Relaxed crystal structures

NaNi2O4 (C2/m), no spin, relaxed in r2SCAN:
{"group": "C2/m", "cell": {"a": 11.037, "b": 2.862, "c": 4.833, "beta": 98.65}, "sites": [["Na", "2a", 0, 0, 0], ["Ni", "4i", 0.2475, 0, 0.7497], ["O", "4i", 0.1637, 0, 0.382], ["O", "4i", 0.3414, 0, 0.1077]]}

LaRh2O6 (P-31m), relaxed in r2SCAN:
{"group": "P-31m", "cell": {"a": 5.188, "c": 5.147}, "sites": [["La", "1a", 0, 0, 0], ["Rh", "2d", "1/3", "2/3", 0.5], ["O", "6k", 0.3691, 0, 0.2916]]}

Na2Ni3O6 (C2/m), relaxed in r2SCAN:
{"group": "C2/m", "cell": {"a": 5.103, "b": 8.346, "c": 5.674, "beta": 109}, "sites": [["Na", "4h", 0, 0.1718, 0.5], ["Ni", "2a", 0, 0, 0], ["Ni", "4g", 0, 0.3335, 0], ["O", "4i", 0.7387, 0, 0.1756], ["O", "8j", 0.7102, 0.3329, 0.189]]}

AgNi2O4 (P2/m), relaxed in r2SCAN:
{"group": "P2/m", "cell": {"a": 5.009, "b": 2.796, "c": 7.29, "beta": 126.24}, "sites": [["Ag", "1c", 0, 0, 0.5], ["Ni", "1a", 0, 0, 0], ["Ni", "1e", 0.5, 0.5, 0], ["O", "2m", 0.5185, 0, 0.1774], ["O", "2n", -0.0437, 0.5, 0.1533]]}

AgNi2O4 (P-1), relaxed in r2SCAN:
{"group": "P-1", "cell": {"a": 5.555, "b": 5.715, "c": 6.227, "alpha": 67.22, "beta": 82.33, "gamma": 61.48}, "sites": [["Ag", "1a", 0, 0, 0], ["Ag", "1e", 0.5, 0.5, 0], ["Ni", "2i", 0.2487, 0.0023, 0.4915], ["Ni", "2i", 0.2509, 0.4973, 0.5094], ["O", "2i", 0.0875, 0.7812, 0.6834], ["O", "2i", 0.0959, 0.251, 0.6563], ["O", "2i", 0.3961, 0.7456, 0.3366], ["O", "2i", 0.4224, 0.2263, 0.3232]]}
